Relaxed surfaces of AlZnNO (I41md)

Miller indices refer to the conventional cell with roughly a = 5.9 Å, c = 8.3 Å. A slab's termination, or an adsorbate's site, needn't be the most stable one. Unless it was free, the lattice is the bulk crystal's, which may come from another functional.

A (110) slab (12 Al, 12 N, 12 O and 12 Zn atoms), relaxed in r2SCAN:
48
Lattice="5.8822 0 0 0.1323 5.8807 0 0 0 24.7219" pbc="T T F"
Zn 0.942 0.979 6.862
N 5.332 2.251 7.036
O 5.035 4.848 6.98
Zn 3.895 0.771 7.141
N 2.311 2.41 7.1
Al 3.866 3.464 7.248
Al 0.788 3.68 7.233
O 1.935 5.158 7.274
N 3.615 3.657 9.141
N 3.573 0.722 9.242
Zn 5.128 2.094 9.151
Al 2.309 2.207 9.177
O 0.925 3.717 9.151
Al 2.319 5.195 9.224
Zn 5.107 5.084 9.312
O 0.89 0.853 9.42
O 2.25 2.088 11.217
Zn 3.771 3.77 11.225
N 2.325 5.26 11.231
Al 3.669 0.688 11.277
Al 0.739 0.695 11.36
O 5.145 2.08 11.431
Zn 0.85 3.786 11.408
N 5.259 5.258 11.381
N 0.64 0.742 13.341
O 3.819 0.784 13.291
Zn 2.211 5.116 13.314
Al 5.244 2.228 13.445
Al 5.303 5.158 13.362
Zn 2.161 2.196 13.497
N 0.703 3.674 13.491
O 3.877 3.678 13.505
O 5.142 5.011 15.302
Zn 0.817 0.889 15.41
N 5.212 2.325 15.48
Al 3.756 3.622 15.545
Al 0.769 3.679 15.498
Zn 3.806 0.801 15.571
N 2.277 2.348 15.581
O 2.278 5.04 15.57
O 0.814 4.062 17.448
Al 2.464 2.094 17.474
Al 2.318 5.176 17.489
Zn 5.156 2.004 17.581
N 3.553 3.624 17.622
N 3.645 0.601 17.686
O 1.055 0.956 17.742
Zn 5.014 4.961 17.86

A (001) slab (12 Al, 12 N, 12 O and 12 Zn atoms), relaxed in r2SCAN with the first 16 atoms held:
48
Lattice="5.948 0 0 0 5.948 0 0 0 24.3266" pbc="T T F"
Zn 1.341 0 11.113
Zn 4.607 0 11.113
N 0 1.602 11.082
N 0 4.346 11.082
O 2.974 1.676 11.188
Al 1.429 2.974 11.178
Al 4.519 2.974 11.178
O 2.974 4.272 11.188
N 1.602 2.974 13.138
N 4.346 2.974 13.138
O 1.676 0 13.244
O 4.272 0 13.244
Al 2.974 1.545 13.235
Zn 0 1.633 13.169
Zn 0 4.315 13.169
Al 2.974 4.403 13.235
O 0 0.93 6.68
Zn 1.685 3.177 6.817
Zn 4.263 3.177 6.817
N 2.974 4.805 6.798
N 2.974 1.626 6.908
Al 1.618 0.214 7.05
Al 4.33 0.214 7.05
O 0 4.076 7.163
N 1.356 0.029 8.957
N 4.592 0.029 8.957
Zn 2.974 1.521 9.031
Al 0 4.449 9.039
Zn 2.974 4.692 8.997
Al 0 1.436 9.191
O 1.338 2.942 9.221
O 4.61 2.942 9.221
N 2.974 1.364 15.205
Zn 1.653 2.974 15.233
Zn 4.295 2.974 15.233
N 2.974 4.583 15.204
Al 1.556 0 15.269
Al 4.392 0 15.269
O 0 1.269 15.264
O 0 4.679 15.265
Al 0 1.44 17.183
Al 0 4.507 17.183
N 1.352 0 17.292
N 4.596 0 17.292
Zn 2.974 1.306 17.31
O 1.23 2.974 17.282
O 4.718 2.974 17.282
Zn 2.974 4.641 17.31
